Relaxed structures: I41/a CaMoO4(001) on P42/nmc ZrO2(100)

2 cells of CaMoO4(001) on 3 of ZrO2(100), with [100] along [001]; the film is strained by +3.5% and −0.1% in the plane and −1.0% along its normal. The learned potential PET-MAD placed the film on the substrate, for up to three pairs of terminations. DFT then relaxed up to 6 Å on each side of the interface, with the rest of the substrate held and the rest of the film rigid, and the same atoms of each slab alone.

The interface (14 Ca, 14 Mo, 122 O and 33 Zr atoms), relaxed in r2SCAN+rVV10:
183
Lattice="0 5.2012 0 -10.7875 0 0 0 0 51.84" pbc="T T F"
O -8.991 0.977 6.66
O -5.395 0.977 6.66
O -1.799 0.977 6.66
O -8.99 3.428 6.715
O -5.395 3.428 6.715
O -1.799 3.428 6.715
Zr -7.192 2.107 6.999
Zr -3.596 2.107 6.999
Zr 0 2.107 6.999
Zr -8.989 4.759 8.264
Zr -5.393 4.759 8.264
Zr -1.797 4.759 8.264
O -10.786 0.749 8.518
O -7.19 0.749 8.518
O -3.594 0.749 8.518
O -7.193 3.389 8.552
O -3.597 3.389 8.552
O -0.001 3.389 8.552
O -8.992 4.185 10.328
O -5.396 4.185 10.328
O -1.8 4.185 10.328
O -8.989 1.598 10.483
O -5.393 1.598 10.483
O -1.797 1.598 10.483
Zr -10.785 2.546 10.486
Zr -7.189 2.546 10.486
Zr -3.593 2.546 10.486
Zr -8.99 0 12.17
Zr -5.394 0 12.17
Zr -1.798 0 12.17
O -7.192 1.041 12.17
O -3.596 1.041 12.17
O 0 1.041 12.17
O -7.192 3.642 12.17
O -3.596 3.642 12.17
O 0 3.642 12.17
O -8.99 1.559 13.968
O -5.394 1.559 13.968
O -1.798 1.559 13.968
Zr -7.192 2.601 13.968
Zr -3.596 2.601 13.968
Zr 0 2.601 13.968
O -8.99 4.16 13.968
O -5.394 4.16 13.968
O -1.798 4.16 13.968
Zr -8.99 0 15.766
Zr -5.394 0 15.766
Zr -1.798 0 15.766
O -7.192 1.041 15.766
O -3.596 1.041 15.766
O 0 1.041 15.766
O -7.192 3.642 15.766
O -3.596 3.642 15.766
O 0 3.642 15.766
O -8.99 1.559 17.564
O -5.394 1.559 17.564
O -1.798 1.559 17.564
Zr -7.192 2.601 17.564
Zr -3.596 2.601 17.564
Zr 0 2.601 17.564
O -8.99 4.16 17.564
O -5.394 4.16 17.564
O -1.798 4.16 17.564
Zr -8.99 0 19.362
Zr -5.394 0 19.362
Zr -1.798 0 19.362
O -7.192 1.041 19.362
O -3.596 1.041 19.362
O 0 1.041 19.362
O -7.192 3.642 19.362
O -3.596 3.642 19.362
O 0 3.642 19.362
O -1.771 1.661 21.036
O -5.415 1.507 21.13
O -9.02 1.609 21.128
Zr -7.208 2.534 21.069
Zr -3.605 2.513 21.075
Zr -10.777 2.645 21.133
O -5.366 4.105 21.125
O -9.111 4.241 21.213
O -1.676 4.245 21.235
O -3.549 0.931 22.845
O -7.267 3.579 22.812
O -3.535 3.557 22.895
O -7.236 0.971 22.955
Zr -5.415 5.025 23.007
O -0.099 0.855 23.153
O -10.707 3.483 23.193
Zr -1.849 4.904 23.213
Zr -8.952 5 23.218
Zr -7.125 2.414 24.521
Zr -3.721 2.371 24.513
O -5.438 3.71 24.543
O -5.341 1.184 24.628
Zr -0.253 2.18 24.737
O -2.071 1.088 24.921
O -9.042 1.425 24.878
O -1.913 3.649 24.943
O -8.311 4.088 24.954
O -10.3 3.488 26.506
O -4.205 3.056 26.645
O -6.703 1.66 26.676
Ca -8.584 0.053 26.829
O -0.36 1.061 26.778
Ca -2.43 4.841 27.065
Mo -5.394 2.271 27.738
Mo -10.691 2.413 27.858
O -4.045 1.212 28.414
O -1.316 3.306 28.519
O -9.195 1.73 28.562
O -6.302 3.544 28.581
O -9.498 4.235 29.123
O -6.378 0.916 29.246
O -0.978 0.83 29.308
O -3.857 4.071 29.315
Mo -5.127 5.055 30.09
Ca -2.584 2.38 30.263
Ca -7.791 2.514 30.271
Mo -10.584 5.085 30.262
O -4.347 1.038 31.173
O -9.701 1.063 31.244
O -0.588 3.824 31.217
O -5.954 3.907 31.177
O -7.05 1.117 32.064
O -1.656 1.117 32.064
O -8.655 3.795 32.063
O -3.261 3.795 32.063
Ca -10.551 2.454 33.039
Ca -5.157 2.454 33.039
Mo -7.853 5.056 33.033
Mo -2.459 5.056 33.033
O -9.132 0.616 34.008
O -3.738 0.616 34.008
O -6.577 4.286 34.005
O -1.183 4.286 34.005
O -6.577 1.686 34.868
O -1.183 1.686 34.868
O -9.129 3.218 34.867
O -3.735 3.218 34.867
Mo -7.852 2.454 35.841
Mo -2.458 2.454 35.841
Ca -10.55 5.054 35.835
Ca -5.156 5.054 35.835
O -8.655 1.193 36.812
O -3.261 1.193 36.812
O -7.048 3.715 36.813
O -1.655 3.715 36.813
O -5.958 1.194 37.658
O -0.564 1.194 37.658
O -9.746 3.718 37.66
O -4.353 3.718 37.66
Mo -10.55 2.455 38.629
Mo -5.156 2.455 38.629
Ca -7.854 5.055 38.635
Ca -2.46 5.055 38.635
O -9.274 1.685 39.6
O -3.88 1.685 39.6
O -6.435 3.217 39.603
O -1.041 3.217 39.603
O -6.435 0.632 40.479
O -1.041 0.632 40.479
O -9.273 4.269 40.478
O -3.879 4.269 40.478
Mo -10.549 5.054 41.433
Mo -5.156 5.054 41.433
Ca -7.854 2.453 41.469
Ca -2.46 2.453 41.469
O -9.711 1.108 42.382
O -4.317 1.108 42.382
O -5.994 3.8 42.385
O -0.6 3.8 42.385
O -6.955 1.142 43.314
O -1.561 1.142 43.314
O -8.751 3.767 43.311
O -3.357 3.767 43.311
Ca -10.552 2.453 44.134
Ca -5.159 2.453 44.134
Mo -7.855 5.055 44.215
Mo -2.461 5.055 44.215
O -9.029 0.725 45.176
O -3.636 0.725 45.176
O -6.681 4.183 45.177
O -1.288 4.183 45.177

The strained slab of I41/a CaMoO4(001) alone (14 Ca, 14 Mo and 56 O atoms), relaxed in r2SCAN+rVV10:
84
Lattice="0 5.2012 0 -10.7875 0 0 0 0 32" pbc="T T F"
O -6.106 1.3 6.688
O -0.714 1.3 6.689
O -9.74 3.575 6.687
O -4.344 3.575 6.688
Mo -10.619 2.437 7.676
Mo -5.224 2.437 7.676
Ca -7.921 5.038 7.715
Ca -2.527 5.038 7.715
O -9.306 1.528 8.551
O -3.912 1.528 8.552
O -6.535 3.347 8.553
O -1.142 3.347 8.554
O -6.493 0.7 9.44
O -1.099 0.7 9.44
O -9.347 4.175 9.439
O -3.953 4.175 9.439
Ca -7.92 2.437 10.375
Ca -2.526 2.437 10.375
Mo -10.617 5.038 10.361
Mo -5.223 5.038 10.361
O -9.813 1.068 11.352
O -4.419 1.068 11.352
O -6.025 3.807 11.351
O -0.631 3.807 11.352
O -7.116 1.099 12.215
O -1.722 1.099 12.215
O -8.721 3.777 12.214
O -3.327 3.777 12.214
Ca -10.617 2.436 13.191
Ca -5.223 2.436 13.191
Mo -7.919 5.038 13.185
Mo -2.526 5.038 13.185
O -9.198 0.598 14.159
O -3.804 0.598 14.159
O -6.643 4.268 14.156
O -1.25 4.268 14.156
O -6.643 1.668 15.02
O -1.249 1.668 15.02
O -9.195 3.2 15.018
O -3.801 3.2 15.018
Mo -7.918 2.436 15.993
Mo -2.525 2.436 15.993
Ca -10.616 5.036 15.986
Ca -5.222 5.036 15.986
O -8.721 1.175 16.963
O -3.327 1.175 16.963
O -7.115 3.697 16.964
O -1.721 3.697 16.964
O -6.024 1.176 17.809
O -0.63 1.176 17.809
O -9.813 3.7 17.811
O -4.419 3.7 17.811
Mo -10.616 2.437 18.78
Mo -5.222 2.437 18.78
Ca -7.92 5.037 18.786
Ca -2.526 5.037 18.786
O -9.34 1.667 19.751
O -3.946 1.667 19.751
O -6.501 3.199 19.755
O -1.107 3.199 19.755
O -6.501 0.614 20.63
O -1.107 0.614 20.63
O -9.339 4.251 20.63
O -3.945 4.251 20.63
Ca -7.92 2.435 21.62
Ca -2.526 2.435 21.62
Mo -10.616 5.035 21.584
Mo -5.222 5.035 21.584
O -9.777 1.09 22.533
O -4.383 1.09 22.533
O -6.06 3.782 22.536
O -0.666 3.782 22.536
O -7.021 1.124 23.465
O -1.627 1.124 23.465
O -8.817 3.749 23.462
O -3.423 3.749 23.462
Ca -10.618 2.435 24.285
Ca -5.225 2.435 24.285
Mo -7.921 5.037 24.366
Mo -2.527 5.037 24.366
O -9.095 0.707 25.328
O -3.702 0.707 25.328
O -6.747 4.165 25.328
O -1.354 4.165 25.328
